Relaxed structures from a DFT study of In on Si's site at the 90° Shockley partial in Si (Fd-3m)

They can include metastable forms and reference structures, such as a clean host or a free molecule. Learned potentials proposed many of the starting structures, and made any amorphous part.

The defect in the dipole's cell (InSi575, net moment 1 μB), relaxed in r2SCAN:
576
Lattice="18.8602 -18.9094 0.0129 21.0645 18.9094 -0.0214 0 0 15.3992" pbc="T T T"
Si 19.647 -16.15 0.019
Si 21.834 -15.347 0.019
Si 15.071 -13.001 0.013
Si 21.739 -12.99 0.013
Si 17.293 -12.203 0.016
Si 23.924 -12.16 0.012
Si 10.545 -9.882 0.013
Si 17.263 -9.837 0.012
Si 23.899 -9.818 0.009
Si 19.489 -9.052 0.011
Si 19.52 -6.691 0.012
Si 26.128 -6.697 0.002
Si 8.26 -5.887 0.009
Si 15.068 -5.899 0.005
Si 21.748 -5.9 0.009
Si 28.34 -5.931 0.025
Si 34.829 -3.659 0
Si 28.383 -3.587 0.034
Si 15.167 -3.532 0.004
Si 21.854 -3.541 0.01
Si 3.683 -2.756 0.02
Si 17.441 -2.758 0.005
Si 24.088 -2.749 0.004
Si 17.737 -0.408 0.013
Si 1.087 0.396 0.032
Si 19.975 0.396 -0.004
Si 20.251 2.747 0.006
Si 26.952 2.712 0.008
Si 34.059 2.695 0.021
Si 7.34 2.791 0.001
Si 13.741 2.894 0.016
Si 22.497 3.544 0.008
Si 36.258 3.542 0.019
Si 15.949 3.604 0.007
Si 29.329 5.841 0.043
Si 16.014 5.939 0.01
Si 22.611 5.903 0.005
Si 31.596 6.619 -0.006
Si 18.225 6.707 0.004
Si 24.854 6.68 0.008
Si 24.889 9.047 0.004
Si 11.643 9.064 -0.008
Si 18.25 9.052 0.007
Si 13.85 9.822 0.026
Si 20.457 9.847 0
Si 27.125 9.831 0.014
Si 20.425 12.202 -0.001
Si 27.102 12.206 0.001
Si 16.032 12.921 -0.003
Si 22.633 12.994 -0.004
Si 22.54 15.353 -0.006
Si 18.12 16.125 -0.004
Si 3.351 -0.397 0.081
Si 7.631 0.427 0.071
Si 13.831 12.157 0.06
Si 30.602 -2.883 0.174
Si 29.205 3.468 0.165
Si 13.348 0.611 0.263
Si 31.162 -0.655 0.713
Si 11.134 0.616 1.254
Si 33.368 -0.627 1.685
Si 11.72 -3.427 1.806
Si 10.576 2.867 1.758
Si 18.543 -15.343 1.95
Si 18.425 -12.987 1.938
Si 25.024 -12.958 1.923
Si 13.894 -12.261 1.935
Si 20.632 -12.196 1.937
Si 13.891 -9.867 1.928
Si 20.599 -9.84 1.933
Si 27.187 -9.818 1.908
Si 16.131 -9.065 1.938
Si 29.405 -9.095 1.928
Si 9.428 -9.047 1.94
Si 22.807 -9.04 1.935
Si 29.402 -6.774 1.936
Si 16.166 -6.688 1.941
Si 22.836 -6.69 1.933
Si 9.435 -6.642 1.929
Si 18.413 -5.909 1.938
Si 25.051 -5.907 1.927
Si 11.686 -5.827 1.869
Si 25.141 -3.555 1.93
Si 4.835 -3.533 1.949
Si 18.518 -3.545 1.941
Si 33.764 -2.918 1.939
Si 20.768 -2.753 1.932
Si 14.056 -2.703 1.908
Si 21.041 -0.401 1.916
Si 27.613 -0.427 1.889
Si 23.309 0.391 1.87
Si 37.722 0.4 1.924
Si 23.581 2.743 1.937
Si 4.079 2.761 1.934
Si 16.961 2.754 1.937
Si 32.722 3.376 1.914
Si 19.185 3.544 1.934
Si 25.856 3.496 1.941
Si 6.229 3.609 1.905
Si 12.709 3.729 1.92
Si 32.717 5.792 1.916
Si 19.294 5.899 1.931
Si 25.974 5.873 1.927
Si 12.733 6.037 1.931
Si 14.947 6.737 1.935
Si 21.516 6.697 1.93
Si 8.342 6.769 1.862
Si 28.256 9.046 1.947
Si 14.954 9.065 1.947
Si 21.554 9.056 1.929
Si 17.156 9.839 1.933
Si 23.778 9.847 1.927
Si 17.124 12.18 1.936
Si 23.756 12.212 1.925
Si 19.314 12.984 1.927
Si 25.979 13.01 1.926
Si 19.22 15.334 1.922
Si 21.404 16.141 1.919
Si 21.091 18.5 1.93
Si 16.349 -16.148 1.952
Si 31.6 -6.025 2.027
Si 27.358 -2.783 1.961
Si 7.059 -2.707 1.956
Si 14.528 -0.374 2.009
Si 4.482 0.415 2.001
Si 16.745 0.399 1.962
Si 28.233 6.655 1.97
Si 31.586 -3.702 2.105
Si 6.794 -0.34 2.107
Si 30.356 2.656 2.05
Si 29.81 0.339 2.329
Si 11.233 -0.343 3.461
Si 34.264 0.333 3.692
Si 9.469 3.684 3.694
Si 26.091 -9.067 3.84
Si 12.774 -9.036 3.845
Si 12.792 -6.635 3.824
Si 10.659 -2.65 3.753
Si 24.294 -0.403 3.826
Si 36.575 -0.42 3.792
Si 1.109 0.406 3.85
Si 26.512 0.371 3.781
Si 33.982 2.701 3.817
Si 13.68 2.782 3.826
Si 36.21 3.528 3.832
Si 9.449 6.008 3.764
Si 24.866 6.689 3.847
Si 24.905 9.065 3.848
Si 27.143 12.262 3.85
Si 22.622 12.986 3.847
Si 22.523 15.342 3.844
Si 18.114 16.142 3.843
Si 19.658 -16.145 3.874
Si 21.842 -15.341 3.873
Si 15.063 -13.014 3.856
Si 21.736 -12.99 3.862
Si 17.287 -12.215 3.86
Si 23.928 -12.192 3.857
Si 10.545 -9.876 3.861
Si 17.262 -9.85 3.858
Si 23.892 -9.849 3.856
Si 19.487 -9.061 3.858
Si 19.522 -6.701 3.857
Si 26.095 -6.74 3.852
Si 28.31 -6.038 3.857
Si 15.053 -5.872 3.863
Si 21.746 -5.904 3.856
Si 8.323 -5.805 3.863
Si 28.333 -3.73 3.867
Si 34.826 -3.623 3.891
Si 15.127 -3.495 3.87
Si 21.85 -3.549 3.853
Si 8.312 -3.39 3.853
Si 3.658 -2.763 3.864
Si 24.076 -2.758 3.851
Si 17.42 -2.745 3.867
Si 3.339 -0.404 3.871
Si 17.719 -0.395 3.923
Si 13.429 0.424 3.901
Si 19.99 0.394 3.875
Si 20.252 2.747 3.862
Si 26.973 2.701 3.878
Si 7.297 2.893 3.856
Si 22.494 3.542 3.857
Si 15.894 3.552 3.856
Si 29.348 5.821 3.911
Si 15.989 5.904 3.859
Si 22.62 5.906 3.851
Si 31.604 6.628 3.85
Si 18.204 6.684 3.854
Si 11.641 6.773 3.852
Si 18.238 9.033 3.854
Si 11.638 9.093 3.86
Si 13.858 9.81 3.882
Si 20.444 9.837 3.853
Si 27.142 9.874 3.86
Si 13.846 12.132 3.918
Si 20.416 12.192 3.851
Si 16.025 12.946 3.869
Si 30.469 -2.87 4.031
Si 29.318 3.418 3.995
Si 7.705 0.603 4.122
Si 29.908 -0.618 4.538
Si 9.908 0.607 5.123
Si 27.693 -0.612 5.529
Si 10.444 2.851 5.628
Si 11.71 -3.437 5.738
Si 33.417 -0.432 5.722
Si 37.703 0.394 5.709
Si 8.357 6.75 5.714
Si 21.108 18.51 5.745
Si 16.3 -16.156 5.784
Si 18.509 -15.357 5.791
Si 18.413 -12.998 5.788
Si 25.024 -12.943 5.796
Si 13.938 -12.211 5.781
Si 20.622 -12.207 5.788
Si 20.588 -9.851 5.786
Si 13.914 -9.834 5.769
Si 27.195 -9.826 5.761
Si 9.428 -9.05 5.787
Si 22.796 -9.059 5.78
Si 29.401 -9.064 5.796
Si 16.149 -9.05 5.781
Si 16.18 -6.682 5.778
Si 22.818 -6.712 5.783
Si 29.399 -6.741 5.805
Si 9.433 -6.649 5.785
Si 31.604 -6.001 5.847
Si 18.425 -5.906 5.781
Si 25.029 -5.941 5.777
Si 11.68 -5.835 5.762
Si 25.091 -3.606 5.78
Si 4.819 -3.544 5.78
Si 18.532 -3.547 5.78
Si 27.301 -2.895 5.772
Si 20.782 -2.752 5.78
Si 33.708 -2.797 5.789
Si 7.031 -2.709 5.771
Si 14.016 -2.698 5.818
Si 21.063 -0.402 5.792
Si 4.323 0.409 5.822
Si 16.584 0.405 5.846
Si 23.301 0.403 5.775
Si 16.939 2.748 5.785
Si 4.089 2.773 5.782
Si 23.587 2.754 5.781
Si 19.168 3.537 5.777
Si 25.862 3.528 5.78
Si 32.857 3.503 5.781
Si 6.243 3.632 5.8
Si 12.656 3.583 5.754
Si 12.701 5.929 5.763
Si 19.288 5.895 5.778
Si 25.967 5.895 5.778
Si 32.781 5.877 5.772
Si 14.914 6.692 5.786
Si 21.513 6.691 5.774
Si 28.224 6.668 5.805
Si 14.938 9.031 5.802
Si 21.551 9.05 5.774
Si 28.253 9.054 5.784
Si 17.146 9.81 5.78
Si 23.775 9.84 5.772
Si 17.126 12.151 5.778
Si 23.75 12.203 5.769
Si 19.309 12.985 5.774
Si 25.969 13.005 5.769
Si 19.22 15.343 5.77
Si 21.407 16.146 5.769
Si 31.581 -3.678 5.904
Si 6.53 -0.375 5.883
Si 14.262 -0.336 5.947
Si 30.63 2.68 5.884
Si 31.231 0.372 6.183
Si 9.815 -0.374 7.309
Si 26.778 0.335 7.546
Si 10.41 -2.682 7.596
Si 24.454 -0.408 7.643
Si 34.521 0.37 7.609
Si 9.465 3.677 7.587
Si 9.441 6 7.641
Si 19.654 -16.148 7.71
Si 21.839 -15.346 7.715
Si 15.071 -12.999 7.713
Si 21.74 -12.989 7.712
Si 17.292 -12.203 7.715
Si 23.925 -12.159 7.711
Si 10.547 -9.868 7.714
Si 17.262 -9.837 7.711
Si 23.901 -9.817 7.708
Si 12.783 -9.055 7.696
Si 19.488 -9.052 7.711
Si 26.108 -9.035 7.686
Si 12.814 -6.669 7.674
Si 19.52 -6.691 7.711
Si 26.13 -6.695 7.702
Si 8.26 -5.884 7.709
Si 15.069 -5.898 7.705
Si 21.749 -5.901 7.709
Si 28.342 -5.928 7.725
Si 28.388 -3.583 7.734
Si 34.812 -3.637 7.688
Si 8.188 -3.511 7.698
Si 15.168 -3.531 7.704
Si 21.854 -3.542 7.71
Si 3.683 -2.754 7.72
Si 17.441 -2.758 7.705
Si 24.089 -2.75 7.703
Si 17.736 -0.408 7.713
Si 36.73 -0.412 7.665
Si 1.09 0.398 7.729
Si 19.974 0.396 7.695
Si 20.241 2.746 7.701
Si 27.013 2.698 7.665
Si 34.012 2.705 7.715
Si 7.342 2.791 7.702
Si 13.738 2.894 7.717
Si 29.329 3.432 7.721
Si 22.483 3.546 7.695
Si 36.227 3.545 7.703
Si 15.946 3.603 7.709
Si 29.354 5.834 7.715
Si 16.012 5.938 7.711
Si 22.608 5.905 7.7
Si 31.606 6.64 7.696
Si 11.645 6.741 7.683
Si 18.223 6.706 7.704
Si 24.851 6.686 7.7
Si 11.643 9.064 7.692
Si 18.249 9.051 7.706
Si 24.887 9.052 7.699
Si 13.85 9.823 7.726
Si 20.455 9.848 7.7
Si 27.119 9.847 7.702
Si 20.425 12.203 7.697
Si 27.099 12.217 7.695
Si 16.024 12.937 7.691
Si 22.633 12.996 7.696
Si 22.541 15.354 7.693
Si 18.108 16.132 7.692
Si 3.353 -0.396 7.781
Si 7.632 0.428 7.771
Si 13.83 12.155 7.759
Si 30.601 -2.848 7.863
Si 13.347 0.611 7.963
Si 31.14 -0.603 8.375
Si 11.133 0.616 8.955
Si 33.35 -0.611 9.371
Si 11.72 -3.426 9.506
Si 10.576 2.867 9.46
Si 16.354 -16.147 9.625
Si 18.547 -15.343 9.634
Si 18.426 -12.987 9.636
Si 25.025 -12.957 9.622
Si 13.896 -12.258 9.636
Si 20.633 -12.195 9.635
Si 13.892 -9.865 9.629
Si 20.6 -9.839 9.632
Si 27.188 -9.817 9.608
Si 16.132 -9.064 9.638
Si 29.405 -9.092 9.628
Si 9.429 -9.043 9.641
Si 22.808 -9.039 9.634
Si 29.402 -6.77 9.636
Si 16.167 -6.687 9.64
Si 22.837 -6.689 9.633
Si 9.436 -6.639 9.63
Si 18.414 -5.908 9.637
Si 25.052 -5.905 9.627
Si 11.687 -5.826 9.568
Si 25.143 -3.553 9.63
Si 4.836 -3.533 9.649
Si 18.519 -3.544 9.64
Si 33.755 -2.903 9.633
Si 20.77 -2.752 9.631
Si 14.057 -2.703 9.608
Si 21.045 -0.401 9.614
Si 27.62 -0.425 9.592
Si 23.315 0.391 9.565
Si 37.721 0.4 9.613
Si 23.585 2.744 9.603
Si 4.079 2.762 9.633
Si 16.961 2.754 9.637
Si 32.726 3.382 9.634
Si 19.186 3.544 9.633
Si 25.862 3.501 9.589
Si 6.229 3.61 9.604
Si 12.708 3.729 9.622
Si 32.719 5.797 9.618
Si 19.294 5.898 9.629
Si 25.974 5.879 9.611
Si 12.733 6.037 9.631
Si 14.947 6.737 9.636
Si 21.517 6.697 9.627
Si 28.229 6.671 9.632
Si 8.342 6.77 9.562
Si 14.954 9.065 9.647
Si 21.555 9.057 9.627
Si 28.254 9.056 9.62
Si 17.155 9.84 9.629
Si 23.778 9.848 9.625
Si 17.124 12.181 9.624
Si 23.756 12.212 9.623
Si 19.314 12.985 9.623
Si 25.979 13.01 9.626
Si 19.219 15.335 9.613
Si 21.404 16.142 9.615
Si 21.09 18.5 9.624
Si 31.598 -6.014 9.721
Si 27.36 -2.781 9.66
Si 7.06 -2.707 9.656
Si 14.528 -0.374 9.71
Si 4.483 0.415 9.7
Si 16.745 0.399 9.661
Si 30.357 2.663 9.7
Si 31.578 -3.689 9.792
Si 6.794 -0.34 9.806
Si 29.814 0.351 10.037
Si 11.233 -0.343 11.162
Si 34.272 0.323 11.385
Si 9.467 3.684 11.395
Si 26.092 -9.064 11.54
Si 12.773 -9.037 11.546
Si 12.791 -6.636 11.524
Si 24.077 -2.754 11.55
Si 10.659 -2.651 11.454
Si 24.3 -0.399 11.525
Si 36.581 -0.425 11.483
Si 1.108 0.404 11.546
Si 26.517 0.381 11.478
Si 26.921 2.724 11.536
Si 34.042 2.698 11.5
Si 13.682 2.782 11.527
Si 22.511 3.541 11.543
Si 29.198 3.497 11.538
Si 36.253 3.528 11.512
Si 22.623 5.904 11.546
Si 9.449 6.009 11.464
Si 24.868 6.687 11.541
Si 24.907 9.062 11.544
Si 20.417 12.192 11.548
Si 27.145 12.253 11.547
Si 22.623 12.985 11.547
Si 22.523 15.341 11.541
Si 18.121 16.138 11.538
Si 19.654 -16.146 11.567
Si 21.839 -15.341 11.569
Si 15.066 -13.014 11.555
Si 21.735 -12.99 11.561
Si 17.29 -12.213 11.559
Si 23.928 -12.191 11.557
Si 10.544 -9.882 11.562
Si 17.264 -9.848 11.558
Si 23.892 -9.847 11.556
Si 19.489 -9.059 11.557
Si 19.523 -6.699 11.557
Si 26.097 -6.735 11.552
Si 28.313 -6.03 11.559
Si 15.053 -5.872 11.563
Si 21.747 -5.902 11.556
Si 8.323 -5.807 11.564
Si 28.335 -3.718 11.57
Si 34.835 -3.634 11.573
Si 15.127 -3.494 11.569
Si 21.851 -3.547 11.553
Si 8.312 -3.391 11.554
Si 3.658 -2.765 11.564
Si 17.421 -2.744 11.567
Si 3.338 -0.405 11.57
Si 17.722 -0.394 11.622
Si 13.429 0.424 11.601
Si 19.993 0.395 11.573
Si 20.264 2.747 11.555
Si 7.295 2.893 11.556
Si 15.897 3.552 11.557
Si 15.991 5.904 11.559
Si 29.317 5.862 11.57
Si 31.596 6.619 11.55
Si 18.207 6.684 11.553
Si 11.641 6.773 11.552
Si 18.239 9.034 11.55
Si 11.638 9.094 11.559
Si 13.857 9.815 11.579
Si 20.446 9.836 11.552
Si 27.147 9.862 11.553
Si 13.844 12.138 11.611
Si 16.03 12.937 11.559
Si 30.475 -2.868 11.724
Si 7.704 0.603 11.822
Si 29.937 -0.603 12.255
Si 9.907 0.607 12.823
Si 27.709 -0.583 13.236
Si 10.444 2.851 13.327
Si 11.71 -3.438 13.438
Si 33.478 -0.497 13.422
Si 37.705 0.389 13.408
Si 8.357 6.751 13.414
Si 21.109 18.508 13.444
Si 16.308 -16.16 13.484
Si 18.516 -15.359 13.491
Si 18.413 -12.999 13.488
Si 25.023 -12.943 13.496
Si 13.941 -12.206 13.48
Si 20.623 -12.207 13.488
Si 20.588 -9.85 13.485
Si 13.917 -9.829 13.469
Si 27.195 -9.825 13.46
Si 9.426 -9.056 13.488
Si 22.797 -9.057 13.48
Si 29.401 -9.063 13.494
Si 16.152 -9.047 13.48
Si 9.433 -6.653 13.485
Si 16.182 -6.679 13.477
Si 22.82 -6.709 13.482
Si 29.4 -6.738 13.504
Si 31.607 -5.999 13.545
Si 18.426 -5.905 13.481
Si 25.031 -5.935 13.477
Si 11.679 -5.837 13.462
Si 4.82 -3.55 13.48
Si 25.096 -3.597 13.481
Si 18.533 -3.546 13.479
Si 27.305 -2.872 13.473
Si 20.783 -2.751 13.48
Si 33.744 -2.846 13.489
Si 7.029 -2.71 13.47
Si 14.017 -2.698 13.517
Si 21.064 -0.401 13.491
Si 4.321 0.408 13.521
Si 16.586 0.405 13.545
Si 23.302 0.405 13.473
Si 16.949 2.748 13.484
Si 4.083 2.773 13.482
Si 23.588 2.756 13.48
Si 19.182 3.537 13.476
Si 25.856 3.533 13.479
Si 33.016 3.498 13.464
Si 6.238 3.631 13.5
Si 12.656 3.584 13.454
Si 12.702 5.929 13.462
Si 19.292 5.896 13.477
Si 25.961 5.898 13.478
Si 32.787 5.863 13.469
Si 14.914 6.693 13.484
Si 21.519 6.687 13.474
Si 28.218 6.661 13.506
Si 14.938 9.034 13.5
Si 21.555 9.048 13.474
Si 28.252 9.046 13.486
Si 17.148 9.808 13.477
Si 23.78 9.834 13.472
Si 17.128 12.148 13.474
Si 23.751 12.199 13.469
Si 19.311 12.982 13.473
Si 25.972 12.995 13.47
Si 19.222 15.339 13.468
Si 21.41 16.145 13.467
Si 31.59 -3.673 13.6
Si 6.528 -0.375 13.583
Si 14.264 -0.336 13.646
In 30.562 2.688 13.555
Si 31.335 0.233 13.927
Si 9.814 -0.375 15.008
Si 10.409 -2.683 15.296
Si 24.448 -0.406 15.345
Si 26.766 0.347 15.253
Si 34.538 0.353 15.317
Si 9.464 3.676 15.286
Si 9.44 6 15.341
Si 12.78 -9.06 15.395
Si 26.107 -9.037 15.386
Si 12.812 -6.673 15.374
Si 8.186 -3.512 15.398
Si 36.744 -0.42 15.372
Si 11.645 6.741 15.382
